Relaxed point defects in YbZrS3 (R-3)

Each is one defect in a periodic cell, named by the atoms that it adds and removes. Nearby atoms may have rearranged, and its site needn't be the most stable one. Unless it was free, the lattice is the bulk crystal's, which may come from another functional.

One S vacancy (S41Yb14Zr14), relaxed in r2SCAN+rVV10:
69
Lattice="3.3058 9.5431 -6.0865 -6.6117 7.6345 6.0865 9.9175 1.9086 6.0865" pbc="T T T"
Zr 3.292 9.463 -3.173
S 2.027 3.906 -1.504
S 2.202 11.133 -1.459
S 8.683 11.096 -1.452
S -0.852 13.361 -1.515
S 2.626 7.672 -1.438
Yb 6.539 7.656 -0.367
Yb 0.082 7.552 -0.314
Yb 3.328 13.294 -0.292
Yb 0.007 3.73 0.397
Yb 9.901 9.449 0.42
Yb 0.026 15.186 0.397
Yb 3.28 9.532 0.48
S 7.779 5.97 1.549
S 1.295 1.672 1.643
S 4.162 3.685 1.585
S 1.153 5.876 1.623
S -1.998 7.391 1.592
S 4.589 7.431 1.607
S 0.869 9.395 1.614
S 7.436 9.437 1.57
S -2.134 11.621 1.61
S 4.497 11.647 1.608
S 11.085 11.622 1.596
S 1.301 13.126 1.621
S 7.903 13.176 1.644
S 4.186 15.141 1.623
S -2.373 15.124 1.652
Zr -3.295 5.651 2.939
Zr 9.908 5.677 2.922
Zr 3.314 5.673 2.95
Zr 0.015 11.382 2.956
Zr 6.653 11.423 2.957
Zr 3.299 17.11 2.957
Zr 3.318 1.92 3.21
Zr 6.617 7.589 3.238
Zr 10.005 13.277 3.247
Zr -0.001 7.563 3.254
Zr -3.276 13.264 3.267
Zr 3.325 13.297 3.261
S 2.451 3.832 4.609
S 9.014 3.845 4.56
S -1.27 5.817 4.586
S 5.353 5.824 4.571
S -4.456 7.321 4.588
S 2.167 7.347 4.578
S 8.78 7.35 4.569
S -0.866 9.55 4.599
S 5.746 9.568 4.577
S 2.049 11.533 4.583
S 8.683 11.522 4.574
S -1.119 13.054 4.594
S 5.479 13.075 4.602
S 2.416 15.266 4.589
S 5.315 17.288 4.607
Yb 6.582 3.732 5.791
Yb -3.308 9.458 5.797
Yb 3.323 9.479 5.806
Yb 6.64 15.224 5.797
Yb 3.314 5.675 6.49
Yb 0.024 11.41 6.499
Yb 6.643 11.379 6.489
S 7.5 5.582 7.686
S 4.457 7.808 7.709
S 1.272 9.32 7.711
S 4.199 11.315 7.709
S 4.617 15.069 7.719
S -2.193 7.779 7.752
Zr 3.304 9.482 9.349
